Relaxed point defects in CuAuAl2O4 (R-3m)

Each is one defect in a periodic cell, named by the atoms that it adds and removes. Nearby atoms may have rearranged, and its site needn't be the most stable one. Unless it was free, the lattice is the bulk crystal's, which may come from another functional.

One Al vacancy (Al23Au12Cu12O48, charge -2, atomic moments summing to 1 μB), loosely relaxed in r2SCAN:
95
Lattice="8.6253 4.9798 0 0 9.9596 0 0 3.3199 11.7654" pbc="T T T"
O 1.434 2.489 1.864
O -0.001 4.985 1.874
O 2.874 4.98 1.865
O 5.755 4.979 1.862
O 1.432 7.471 1.879
O 4.312 7.469 1.861
O 7.192 7.469 1.865
O 0.002 9.961 1.871
O 2.872 9.957 1.865
O 5.753 9.958 1.868
O 4.315 12.449 1.858
O 7.195 12.45 1.876
Al 0.001 3.319 2.822
Al 2.877 3.32 2.815
Al 1.437 5.81 2.821
Al 4.314 5.808 2.814
Al 7.19 5.808 2.822
Al 0 8.301 2.829
Al 2.872 8.3 2.821
Al 5.749 8.298 2.815
Al 1.437 10.789 2.823
Al 4.313 10.789 2.815
Al 7.188 10.791 2.823
Al 5.754 13.28 2.822
O 0 1.654 3.783
O 1.44 4.148 3.767
O 4.313 4.15 3.763
O 0.001 6.638 3.777
O 2.877 6.64 3.768
O 5.751 6.639 3.763
O 1.433 9.136 3.785
O 4.311 9.128 3.766
O 7.186 9.125 3.77
O 2.875 11.62 3.76
O 5.748 11.618 3.766
O 7.193 14.114 3.778
Au 1.44 4.154 5.902
Au 4.314 4.16 5.9
Au 2.879 6.649 5.902
Au 5.747 6.632 5.887
Au 1.438 9.14 5.914
Au 4.313 9.131 5.901
Au 7.191 9.125 5.903
Au 0.007 11.631 5.913
Au 2.875 11.621 5.884
Au 5.756 11.611 5.901
Au 8.624 11.617 5.893
Au 7.187 14.103 5.911
O 1.602 9.04 7.91
O 0.001 11.815 7.909
O 7.027 14.018 7.915
O 1.449 4.167 7.992
O 0.003 6.625 7.969
O 2.884 6.627 7.991
O 5.738 6.652 7.967
O 4.331 9.135 7.989
O 7.179 9.147 7.99
O 2.893 11.633 7.967
O 5.746 11.605 7.994
O 4.297 14.115 7.993
Al 0.002 4.977 8.944
Al 2.878 4.981 8.943
Al 7.22 7.407 8.945
Al 1.399 7.533 8.944
Al 4.31 7.476 8.943
Al 2.803 9.97 8.945
Al 5.751 9.963 8.943
Al 1.409 12.386 8.945
Al 4.318 12.454 8.943
Al 7.226 12.513 8.944
Al 5.825 14.944 8.943
O 0.001 3.328 9.908
O 1.45 5.785 9.889
O 4.287 5.818 9.887
O 2.881 8.299 9.906
O 5.733 8.324 9.888
O 4.339 10.795 9.889
O 7.181 10.764 9.89
O 2.893 13.303 9.89
O 5.743 13.277 9.911
O 0.001 8.084 9.972
O 1.621 10.898 9.973
O 7.002 15.879 9.973
Cu 1.434 5.805 11.745
Cu 4.317 5.81 11.742
Cu 5.751 8.297 11.744
Cu 4.31 10.789 11.744
Cu 7.194 10.784 11.746
Cu 2.875 13.273 11.746
Cu 0.004 8.265 11.76
Cu 2.874 8.302 11.755
Cu 1.468 10.811 11.764
Cu 0 13.275 11.759
Cu 5.752 13.277 11.759
Cu 7.159 15.791 11.762

One Au vacancy (Al24Au11Cu12O48, charge -1), relaxed in r2SCAN:
95
Lattice="8.6253 4.9798 0 0 9.9596 0 0 3.3199 11.7654" pbc="T T T"
Cu 1.457 2.479 0.011
Cu 7.17 7.458 0.011
O 0.002 4.946 1.847
O 1.466 7.483 1.837
O 7.161 12.465 1.838
O 1.439 2.484 1.874
O 2.864 4.982 1.869
O 5.747 4.981 1.865
O 4.32 7.468 1.863
O 7.187 7.462 1.873
O -0.001 9.948 1.867
O 2.88 9.963 1.862
O 5.762 9.963 1.866
O 4.307 12.45 1.863
Al -0.001 3.319 2.823
Al 2.869 3.323 2.826
Al 1.402 5.83 2.847
Al 4.304 5.81 2.822
Al 7.189 5.799 2.825
Al 0.001 8.256 2.841
Al 2.875 8.297 2.815
Al 5.756 8.303 2.825
Al 1.436 10.779 2.824
Al 4.322 10.79 2.82
Al 7.224 10.809 2.846
Al 5.751 13.276 2.816
O 0 6.64 3.714
O 0 1.654 3.765
O 4.31 4.148 3.763
O 1.431 4.151 3.78
O 2.871 6.643 3.769
O 5.749 6.635 3.767
O 1.44 9.122 3.768
O 4.314 9.129 3.759
O 7.193 9.129 3.773
O 2.876 11.617 3.766
O 5.754 11.623 3.769
O 7.186 14.099 3.774
Au 0.001 1.659 5.88
Au 4.314 4.149 5.88
Au 1.409 4.205 5.883
Au 2.825 6.637 5.881
Au 5.755 6.629 5.881
Au 1.414 9.084 5.878
Au 4.314 9.129 5.88
Au 7.214 9.173 5.883
Au 2.872 11.629 5.879
Au 5.801 11.621 5.88
Au 7.218 14.053 5.877
O 1.441 4.158 7.986
O 0.002 6.637 8.046
O 2.873 6.635 7.991
O 5.751 6.64 7.994
O 1.434 9.129 7.987
O 4.312 9.129 8.001
O 7.187 9.135 7.993
O 0.002 11.624 7.994
O 2.878 11.622 7.993
O 5.755 11.615 7.991
O 4.316 14.109 7.997
O 7.196 14.107 7.98
Al 0 5.021 8.919
Al 2.876 4.981 8.943
Al 1.403 7.449 8.914
Al 4.305 7.468 8.939
Al 7.19 7.478 8.936
Al 0.002 9.959 8.937
Al 2.87 9.954 8.935
Al 5.751 9.96 8.944
Al 4.323 12.447 8.937
Al 7.225 12.427 8.913
Al 1.437 12.458 8.934
Al 5.758 14.934 8.934
O 0.002 3.329 9.892
O 1.465 5.793 9.922
O 4.32 5.807 9.895
O -0.001 8.331 9.912
O 2.865 8.294 9.893
O 5.747 8.294 9.897
O 1.439 10.795 9.887
O 4.307 10.789 9.896
O 7.161 10.774 9.922
O 2.88 13.276 9.893
O 5.762 13.275 9.89
O 7.188 15.773 9.886
Cu 1.456 10.798 11.749
Cu 7.171 15.776 11.748
Cu 4.313 5.808 11.761
Cu 0.001 8.298 11.761
Cu 2.859 8.297 11.763
Cu 5.748 8.297 11.763
Cu 4.313 10.788 11.761
Cu 0.001 13.278 11.761
Cu 2.879 13.279 11.76
Cu 5.769 13.279 11.76

One interstitial Al atom (Al25Au12Cu12O48, charge +3), loosely relaxed in r2SCAN:
97
Lattice="8.6253 4.9798 0 0 9.9596 0 0 3.3199 11.7654" pbc="T T T"
Cu 4.308 12.445 0.009
Al 4.314 5.806 1.311
O 4.312 7.526 1.748
O 1.438 2.487 1.845
O 5.801 4.948 1.761
O 2.828 4.951 1.764
O 1.455 7.457 1.842
O 7.173 7.459 1.834
O 0.005 9.955 1.838
O 2.874 9.965 1.844
O 5.749 9.965 1.84
O 8.623 9.958 1.838
O 7.19 12.446 1.847
O 4.312 12.471 1.866
Al 0.005 3.321 2.799
Al 2.863 3.294 2.809
Al 1.41 5.813 2.799
Al 7.216 5.814 2.794
Al 2.856 8.319 2.793
Al 5.77 8.319 2.789
Al 1.436 10.789 2.805
Al 4.312 10.781 2.806
Al 7.188 10.787 2.804
Al 5.761 13.253 2.807
Al 8.62 13.28 2.801
O 0.002 1.666 3.748
O 1.467 4.169 3.741
O 4.313 9.086 3.733
O 7.196 9.127 3.744
O 7.156 14.129 3.741
O 4.311 4.115 3.78
O 2.843 6.658 3.772
O 5.783 6.659 3.756
O 1.427 9.127 3.751
O 2.877 11.607 3.759
O 5.747 11.607 3.757
O 8.62 11.625 3.754
Al 4.319 5.816 4.266
Au 1.442 4.155 5.869
Au 1.408 9.149 5.853
Au 4.313 9.108 5.851
Au 7.215 9.142 5.856
Au 0.036 11.633 5.863
Au 2.873 11.589 5.864
Au 5.746 11.596 5.856
Au 8.593 11.639 5.865
Au 7.175 14.119 5.866
Au 2.776 6.688 5.975
Au 5.853 6.699 5.977
Au 4.304 14.001 5.986
O 1.428 9.131 7.948
O 5.751 11.634 7.949
O 1.445 4.158 7.981
O 2.879 6.627 8.032
O 5.743 6.629 8.039
O 4.312 9.12 7.957
O 7.196 9.131 7.955
O 2.87 11.632 7.954
O 8.624 11.623 7.961
O 4.309 14.128 8.044
O 7.176 14.12 7.977
O 8.623 16.603 7.969
Al 1.419 7.472 8.915
Al 7.201 7.472 8.918
Al 0 9.963 8.916
Al 2.868 9.966 8.89
Al 5.755 9.967 8.889
Al 8.621 9.962 8.917
Al 1.435 12.451 8.919
Al 4.31 12.455 8.915
Al 7.186 12.452 8.914
Al 2.865 4.979 8.977
Al 4.312 7.475 8.951
Al 5.755 14.941 8.976
O 2.855 8.313 9.849
O 4.312 10.8 9.829
O 1.416 5.814 9.895
O 4.308 5.821 9.931
O 5.764 8.316 9.853
O 8.624 8.302 9.88
O 1.442 10.786 9.871
O 7.179 10.791 9.868
O 2.864 13.267 9.897
O 5.756 13.268 9.893
O 8.622 13.282 9.875
O 7.203 15.771 9.899
Cu 4.312 11.08 11.635
Cu 1.403 5.788 11.748
Cu 2.602 8.168 11.653
Cu 6.021 8.167 11.652
Cu 1.43 10.79 11.733
Cu 7.195 10.794 11.729
Cu 0.035 13.274 11.737
Cu 2.852 13.303 11.749
Cu 5.77 13.302 11.745
Cu 8.589 13.274 11.736
Cu 7.221 15.743 11.751

O in place of one Cu atom (Al24Au12Cu11O49, charge -1), loosely relaxed in r2SCAN:
96
Lattice="8.6253 4.9798 0 0 9.9596 0 0 3.3199 11.7654" pbc="T T T"
Cu 1.407 2.47 0
Cu 4.311 2.492 0.002
Cu 2.868 4.986 0
Cu 1.423 7.496 0.005
Cu 2.853 9.948 0.003
Cu 8.622 9.961 0.001
O 1.435 2.491 1.868
O 0.004 4.983 1.865
O 2.878 4.977 1.864
O 5.758 4.971 1.868
O 1.447 7.47 1.87
O 4.32 7.464 1.864
O 7.198 7.469 1.865
O 2.878 9.95 1.869
O 5.753 9.958 1.862
O 4.311 12.445 1.867
O 7.187 12.452 1.869
O 0 9.956 1.973
Al 0.003 3.319 2.817
Al 2.87 3.313 2.812
Al 1.443 5.816 2.812
Al 4.326 5.8 2.807
Al 7.22 5.79 2.805
Al 0.003 8.331 2.805
Al 2.881 8.295 2.822
Al 5.763 8.293 2.807
Al 1.41 10.77 2.801
Al 4.309 10.781 2.812
Al 7.19 10.798 2.808
Al 5.752 13.277 2.819
O 0.002 1.695 3.801
O 4.306 4.143 3.765
O 1.44 4.157 3.764
O 0.003 6.645 3.76
O 2.888 6.631 3.765
O 5.761 6.634 3.758
O 1.472 9.108 3.802
O 4.325 9.121 3.765
O 7.19 9.138 3.76
O 2.869 11.612 3.76
O 5.744 11.612 3.764
O 7.159 14.088 3.806
Au 4.307 4.147 5.879
Au 1.431 4.152 5.877
Au 2.874 6.64 5.879
Au 5.745 6.641 5.865
Au 8.619 6.647 5.889
Au 1.442 9.125 5.893
Au 4.313 9.13 5.877
Au 7.183 9.133 5.867
Au 2.876 11.619 5.87
Au 5.74 11.62 5.877
Au 8.624 11.622 5.867
Au 7.181 14.106 5.895
O 1.419 4.146 8
O 2.862 6.641 8.001
O 5.728 6.635 7.986
O 1.426 9.137 8.004
O 4.3 9.132 7.996
O 7.18 9.132 7.981
O 2.871 11.618 7.993
O 5.741 11.624 7.997
O 8.616 11.633 7.988
O 4.299 14.111 8.001
O 7.178 14.115 8.002
O 8.617 16.607 7.996
Al 4.299 7.473 8.95
Al 7.149 7.46 8.92
Al 5.742 9.96 8.944
Al 8.61 9.99 8.926
Al 1.448 12.438 8.938
Al 4.304 12.452 8.948
Al 7.176 12.454 8.949
Al 2.86 4.981 8.953
Al 1.427 7.475 8.95
Al 2.866 9.961 8.95
Al 5.737 14.941 8.951
Al 8.613 14.947 8.956
O 8.597 8.305 9.838
O 1.419 5.81 9.892
O 4.3 5.812 9.897
O 2.864 8.303 9.895
O 5.746 8.3 9.88
O 1.427 10.799 9.898
O 4.304 10.791 9.894
O 7.181 10.789 9.885
O 2.859 13.278 9.896
O 5.739 13.281 9.894
O 8.614 13.283 9.898
O 7.175 15.779 9.887
O 8.515 8.306 11.363
Cu 5.848 8.297 11.76
Cu 7.218 10.734 11.761
Cu 4.315 10.787 11.763
Cu 5.749 13.273 11.763
Cu 7.212 15.83 11.764

O in place of one Al atom (Al23Au12Cu12O49, charge -1, atomic moments summing to 2 μB), loosely relaxed in r2SCAN:
96
Lattice="8.6253 4.9798 0 0 9.9596 0 0 3.3199 11.7654" pbc="T T T"
O 1.438 2.481 1.832
O 2.876 4.98 1.828
O 5.755 4.982 1.836
O 4.315 7.466 1.834
O 7.191 7.458 1.837
O 0.004 9.959 1.837
O 2.874 9.956 1.835
O 5.752 9.956 1.827
O 4.311 12.451 1.829
O 0.005 4.91 1.857
O 1.474 7.497 1.863
O 7.146 12.49 1.862
Al 0.002 3.304 2.824
Al 2.876 3.317 2.793
Al 1.437 5.806 2.781
Al 4.313 5.808 2.791
Al 7.192 5.804 2.803
Al -0.001 8.3 2.795
Al 2.878 8.302 2.816
Al 5.753 8.297 2.793
Al 1.44 10.785 2.801
Al 4.315 10.789 2.791
Al 7.189 10.789 2.775
Al 5.747 13.283 2.822
O 1.45 4.143 3.745
O 4.313 4.15 3.737
O 2.882 6.632 3.748
O 5.751 6.636 3.74
O 4.313 9.126 3.739
O 7.179 9.123 3.746
O 2.878 11.617 3.73
O 5.744 11.61 3.742
O 8.623 11.612 3.715
O 0.004 1.65 3.757
O 1.431 9.141 3.766
O 7.196 14.123 3.768
Au 2.883 11.627 5.849
Au 8.621 11.622 5.845
Au 0.004 1.67 5.885
Au 1.449 4.154 5.874
Au 4.31 4.153 5.873
Au 2.87 6.649 5.871
Au 5.744 6.639 5.852
Au 1.429 9.128 5.889
Au 4.32 9.121 5.872
Au 7.186 9.123 5.872
Au 5.754 11.612 5.872
Au 7.194 14.096 5.892
O 0.004 6.617 7.926
O 5.729 6.658 7.921
O 1.599 9.041 7.886
O 2.906 11.638 7.928
O 0.004 11.815 7.885
O 7.039 14.023 7.897
O 1.454 4.17 7.965
O 2.884 6.625 7.958
O 4.331 9.136 7.961
O 7.178 9.149 7.963
O 5.751 11.605 7.967
O 4.303 14.119 7.967
Al 0.004 4.978 8.915
Al 2.882 4.979 8.915
Al 7.219 7.43 8.892
Al 1.416 7.517 8.889
Al 4.311 7.478 8.915
Al 2.817 9.97 8.899
Al 5.75 9.964 8.915
Al 1.416 12.404 8.895
Al 4.322 12.455 8.913
Al 7.219 12.497 8.896
Al 5.814 14.945 8.901
O 0.002 3.332 9.885
O 1.462 5.77 9.872
O 4.277 5.823 9.867
O 0.011 7.973 9.938
O 2.88 8.298 9.881
O 5.723 8.336 9.869
O 7.176 10.749 9.871
O 4.348 10.798 9.869
O 1.687 10.943 9.929
O 2.904 13.31 9.87
O 5.751 13.279 9.887
O 6.93 15.938 9.93
Cu 0.001 3.367 11.731
Cu 1.443 5.803 11.723
Cu 4.309 5.825 11.72
Cu 0.027 8.071 11.728
Cu 2.915 8.278 11.725
Cu 5.754 8.296 11.723
Cu 4.303 10.795 11.722
Cu 7.201 10.766 11.725
Cu 1.527 10.863 11.719
Cu 2.876 13.266 11.723
Cu 5.711 13.251 11.727
O 8.576 14.859 11.684
Cu 7.056 15.89 11.724

O in place of one Al atom (Al23Au12Cu12O49, charge -3, atomic moments summing to 2 μB), loosely relaxed in r2SCAN:
96
Lattice="8.6253 4.9798 0 0 9.9596 0 0 3.3199 11.7654" pbc="T T T"
O 7.208 10.801 0.264
O 1.469 2.483 1.838
O 0.165 4.906 1.845
O 2.913 4.981 1.841
O 5.766 5.004 1.839
O 1.461 7.484 1.839
O 4.316 7.464 1.836
O 7.209 7.467 1.822
O 5.623 9.887 1.847
O 0.021 9.986 1.842
O 2.87 9.963 1.841
O 4.324 12.462 1.829
O 7.207 12.623 1.852
Al 7.21 10.798 2.456
Al 0.033 3.322 2.817
Al 2.902 3.324 2.795
Al 1.468 5.811 2.815
Al 4.332 5.817 2.791
Al 7.208 5.826 2.798
Al 0.016 8.323 2.822
Al 2.881 8.304 2.8
Al 5.754 8.302 2.811
Al 1.451 10.797 2.798
Al 4.317 10.788 2.816
Al 5.774 13.303 2.823
O 0.019 1.669 3.745
O 4.338 4.158 3.74
O 0.004 6.638 3.668
O 2.895 6.641 3.736
O 5.764 6.652 3.729
O 1.442 9.145 3.749
O 7.204 9.151 3.657
O 2.892 11.623 3.735
O 5.775 11.62 3.669
O 1.49 4.138 3.767
O 4.295 9.117 3.766
O 7.211 14.16 3.78
Au 0.005 6.634 5.804
Au 7.202 9.149 5.82
Au 5.768 11.621 5.822
Au 0.016 1.689 5.881
Au 1.455 4.154 5.889
Au 2.887 6.638 5.881
Au 5.757 6.652 5.858
Au 1.449 9.131 5.883
Au 4.32 9.135 5.89
Au 2.897 11.624 5.864
Au 4.332 14.111 5.879
Au 7.2 14.12 5.903
O 0.02 6.613 7.917
O 5.736 6.664 7.945
O 1.631 9.039 7.891
O 5.759 11.605 7.946
O 0.019 11.828 7.89
O 7.041 14.025 7.911
O 1.468 4.169 7.98
O 2.899 6.626 7.987
O 4.345 9.14 7.98
O 7.189 9.152 7.959
O 2.905 11.636 7.952
O 4.305 14.125 7.973
Al 0.014 4.985 8.903
Al 2.893 4.982 8.925
Al 7.231 7.435 8.883
Al 1.426 7.522 8.882
Al 4.328 7.481 8.924
Al 2.817 9.97 8.92
Al 5.766 9.973 8.903
Al 1.417 12.391 8.92
Al 4.332 12.455 8.893
Al 7.249 12.512 8.907
Al 5.843 14.954 8.927
O 0.011 3.346 9.885
O 1.464 5.776 9.873
O 4.302 5.82 9.88
O 0.051 8.051 9.917
O 2.903 8.299 9.89
O 5.743 8.345 9.873
O 4.358 10.803 9.867
O 7.192 10.772 9.862
O 2.908 13.304 9.874
O 5.73 13.259 9.863
O 7.009 15.938 9.924
O 1.64 10.904 9.954
Cu 1.45 5.814 11.725
Cu 4.287 5.843 11.728
Cu 0.172 8.166 11.718
Cu 2.888 8.29 11.734
Cu 5.774 8.308 11.725
Cu 8.624 8.313 11.733
Cu 7.212 10.75 11.717
Cu 1.533 10.845 11.743
Cu 4.333 10.809 11.722
Cu 5.589 13.179 11.723
Cu 2.9 13.277 11.727
Cu 7.163 15.986 11.724

O in place of one Al atom (Al23Au12Cu12O49, charge -5), loosely relaxed in r2SCAN:
96
Lattice="8.6253 4.9798 0 0 9.9596 0 0 3.3199 11.7654" pbc="T T T"
O 0.003 6.638 0.082
O 2.878 4.985 1.841
O 0.001 9.967 1.845
O 5.752 9.967 1.84
O 1.442 2.474 1.859
O 0.003 4.888 1.905
O 5.741 4.999 1.86
O 1.521 7.528 1.909
O 4.335 7.48 1.856
O 7.188 7.455 1.858
O 2.886 9.98 1.858
O 4.298 12.463 1.857
O 7.109 12.507 1.909
Al 1.429 5.822 2.741
Al 7.202 10.802 2.739
Al 0.002 3.308 2.818
Al 2.87 3.324 2.788
Al 4.314 5.823 2.786
Al 7.188 5.811 2.795
Al 0.002 8.299 2.753
Al 2.89 8.317 2.819
Al 5.76 8.305 2.786
Al 1.442 10.79 2.794
Al 4.316 10.802 2.787
Al 5.741 13.296 2.82
O 4.31 4.159 3.741
O 0.002 6.646 3.698
O 2.895 6.631 3.749
O 5.753 6.646 3.739
O 4.319 9.139 3.736
O 7.168 9.129 3.75
O 2.877 11.626 3.739
O 0.002 1.657 3.75
O 1.46 4.148 3.751
O 1.43 9.162 3.762
O 5.734 11.612 3.751
O 7.2 14.142 3.764
Au 0.003 6.624 5.821
Au 5.741 6.65 5.845
Au 2.888 11.627 5.848
Au 1.444 4.142 5.875
Au 4.314 4.149 5.873
Au 2.878 6.634 5.87
Au 8.623 6.651 5.883
Au 1.441 9.126 5.881
Au 4.311 9.13 5.875
Au 7.183 9.13 5.871
Au 5.749 11.615 5.87
Au 7.192 14.107 5.882
O 0.002 6.583 7.9
O 5.71 6.655 7.909
O 1.612 9.019 7.885
O 2.915 11.633 7.912
O 0 11.809 7.89
O 7.015 14.001 7.886
O 1.452 4.148 7.967
O 2.876 6.611 7.963
O 4.327 9.128 7.97
O 7.173 9.13 7.965
O 5.751 11.592 7.96
O 4.298 14.109 7.965
Al 0 4.964 8.915
Al 2.874 4.971 8.925
Al 7.209 7.405 8.904
Al 1.401 7.504 8.897
Al 4.305 7.464 8.921
Al 5.75 9.95 8.925
Al 2.816 9.957 8.904
Al 1.416 12.385 8.906
Al 4.32 12.443 8.92
Al 7.226 12.484 8.897
Al 5.811 14.937 8.904
O 1.45 5.753 9.848
O 4.266 5.813 9.849
O 5.716 8.326 9.849
O 7.176 10.735 9.847
O 4.364 10.793 9.849
O 2.909 13.308 9.848
O 0.001 7.976 9.891
O 2.881 8.283 9.87
O 8.623 8.302 9.871
O 1.714 10.937 9.901
O 5.742 13.264 9.868
O 6.916 15.917 9.897
Cu 1.383 5.848 11.722
Cu 4.381 5.839 11.722
Cu 0.009 8.089 11.721
Cu 5.765 8.226 11.724
Cu 2.836 8.312 11.724
Cu 4.255 10.815 11.722
Cu 7.25 10.825 11.721
Cu 1.621 10.894 11.732
Cu 2.862 13.21 11.722
Cu 5.781 13.296 11.723
Cu 7.011 15.877 11.728
Cu 8.616 18.223 11.727

O in place of one Al atom (Al23Au12Cu12O49, charge -2, atomic moments summing to 1 μB), loosely relaxed in r2SCAN:
96
Lattice="8.6253 4.9798 0 0 9.9596 0 0 3.3199 11.7654" pbc="T T T"
O 7.225 10.804 0.212
O 1.465 2.484 1.841
O 2.909 4.982 1.843
O 5.767 5.003 1.839
O 1.457 7.485 1.844
O 4.319 7.468 1.839
O 7.21 7.468 1.83
O 0.022 9.985 1.845
O 2.875 9.961 1.843
O 4.325 12.462 1.829
O 0.145 4.913 1.852
O 5.645 9.896 1.851
O 7.207 12.607 1.855
Al 7.21 10.8 2.507
Al 0.032 3.32 2.818
Al 2.902 3.324 2.794
Al 1.467 5.811 2.813
Al 4.331 5.817 2.79
Al 7.208 5.823 2.799
Al 0.016 8.322 2.822
Al 2.882 8.304 2.799
Al 5.756 8.3 2.81
Al 1.454 10.797 2.797
Al 4.318 10.791 2.813
Al 5.773 13.301 2.821
O 4.338 4.158 3.744
O 0.007 6.638 3.689
O 2.894 6.643 3.743
O 5.765 6.65 3.739
O 7.204 9.144 3.684
O 2.892 11.623 3.74
O 5.777 11.619 3.682
O 0.021 1.666 3.759
O 1.487 4.139 3.773
O 1.443 9.146 3.761
O 4.299 9.12 3.771
O 7.211 14.155 3.784
Au 0.006 6.633 5.815
Au 7.205 9.135 5.827
Au 5.77 11.607 5.826
Au 0.012 1.699 5.883
Au 1.461 4.153 5.888
Au 2.883 6.65 5.878
Au 5.76 6.65 5.859
Au 1.444 9.138 5.887
Au 4.319 9.135 5.887
Au 2.899 11.629 5.862
Au 4.327 14.114 5.876
Au 7.209 14.12 5.905
O 0.02 6.619 7.911
O 5.74 6.664 7.933
O 1.625 9.043 7.882
O 7.189 9.153 7.946
O 2.902 11.636 7.945
O 5.76 11.605 7.94
O 0.019 11.826 7.878
O 7.045 14.027 7.907
O 1.466 4.17 7.969
O 2.899 6.629 7.973
O 4.343 9.141 7.967
O 4.306 14.126 7.964
Al 0.014 4.986 8.904
Al 2.894 4.981 8.921
Al 7.229 7.437 8.883
Al 1.429 7.521 8.882
Al 4.327 7.481 8.921
Al 2.815 9.974 8.922
Al 5.764 9.975 8.902
Al 1.419 12.391 8.921
Al 4.33 12.456 8.891
Al 7.245 12.513 8.91
Al 5.842 14.953 8.926
O 0.01 3.342 9.878
O 1.466 5.773 9.868
O 4.301 5.822 9.873
O 0.053 8.04 9.918
O 2.901 8.302 9.883
O 5.742 8.347 9.866
O 4.356 10.803 9.863
O 7.193 10.769 9.859
O 2.907 13.305 9.869
O 5.727 13.259 9.86
O 7.003 15.942 9.922
O 1.635 10.905 9.953
Cu 1.447 5.813 11.724
Cu 4.285 5.844 11.725
Cu 0.17 8.152 11.721
Cu 2.887 8.292 11.732
Cu 5.773 8.308 11.722
Cu 8.624 8.311 11.731
Cu 7.211 10.745 11.719
Cu 1.532 10.847 11.744
Cu 4.332 10.814 11.721
Cu 5.603 13.191 11.723
Cu 2.9 13.274 11.725
Cu 7.159 15.983 11.724

O in place of one Al atom (Al23Au12Cu12O49, charge -4, atomic moments summing to 1 μB), loosely relaxed in r2SCAN:
96
Lattice="8.6253 4.9798 0 0 9.9596 0 0 3.3199 11.7654" pbc="T T T"
O 7.323 10.862 0.364
O 2.921 4.98 1.849
O 1.462 7.485 1.838
O 7.212 7.463 1.829
O 0.024 9.992 1.849
O 4.321 12.466 1.837
O 1.479 2.469 1.851
O 0.209 4.855 1.854
O 5.76 5.018 1.852
O 4.316 7.467 1.851
O 5.623 9.89 1.86
O 2.872 9.962 1.857
O 7.183 12.679 1.864
Al 7.236 10.808 2.323
Al 0.039 3.311 2.829
Al 2.904 3.32 2.797
Al 1.471 5.804 2.81
Al 4.333 5.825 2.791
Al 7.207 5.829 2.799
Al 0.011 8.328 2.817
Al 2.883 8.305 2.798
Al 5.759 8.312 2.811
Al 1.458 10.793 2.799
Al 4.327 10.788 2.82
Al 5.768 13.311 2.838
O 0.002 6.635 3.638
O 4.335 4.166 3.748
O 2.89 6.641 3.739
O 5.766 6.658 3.738
O 7.213 9.137 3.662
O 2.895 11.621 3.746
O 5.761 11.637 3.682
O 0.024 1.663 3.753
O 1.503 4.132 3.784
O 1.439 9.14 3.753
O 4.293 9.116 3.778
O 7.212 14.173 3.796
Au 7.201 9.147 5.81
Au 5.763 11.617 5.814
Au 8.624 11.609 5.78
Au 0.017 1.685 5.885
Au 1.455 4.152 5.891
Au 2.884 6.635 5.88
Au 5.752 6.654 5.858
Au 1.446 9.128 5.883
Au 4.319 9.132 5.889
Au 2.894 11.621 5.864
Au 4.327 14.113 5.88
Au 7.201 14.118 5.905
O 0.015 6.61 7.903
O 5.729 6.66 7.941
O 1.629 9.034 7.891
O 2.9 11.634 7.947
O 5.754 11.6 7.934
O 0.013 11.828 7.893
O 7.04 14.025 7.907
O 1.459 4.168 7.973
O 2.895 6.623 7.984
O 4.339 9.133 7.973
O 7.182 9.15 7.95
O 4.299 14.124 7.969
Al 0.007 4.985 8.899
Al 2.885 4.976 8.925
Al 7.223 7.433 8.889
Al 1.418 7.517 8.883
Al 4.324 7.477 8.925
Al 2.814 9.967 8.924
Al 5.758 9.971 8.899
Al 1.413 12.391 8.925
Al 4.329 12.453 8.901
Al 7.242 12.511 8.907
Al 5.839 14.948 8.932
O 5.728 13.256 9.847
O 0.004 3.349 9.88
O 1.46 5.771 9.864
O 4.295 5.815 9.874
O 0.044 8.041 9.909
O 2.901 8.293 9.886
O 5.737 8.346 9.864
O 4.348 10.795 9.851
O 7.185 10.77 9.852
O 1.632 10.9 9.945
O 2.894 13.299 9.859
O 6.995 15.937 9.92
Cu 0 3.336 11.734
Cu 1.454 5.809 11.727
Cu 4.303 5.819 11.73
Cu 0.189 8.108 11.72
Cu 2.892 8.291 11.736
Cu 5.772 8.316 11.728
Cu 1.531 10.844 11.738
Cu 4.338 10.845 11.723
Cu 7.201 10.774 11.716
Cu 5.615 13.2 11.714
Cu 2.932 13.267 11.73
Cu 7.116 16.025 11.729
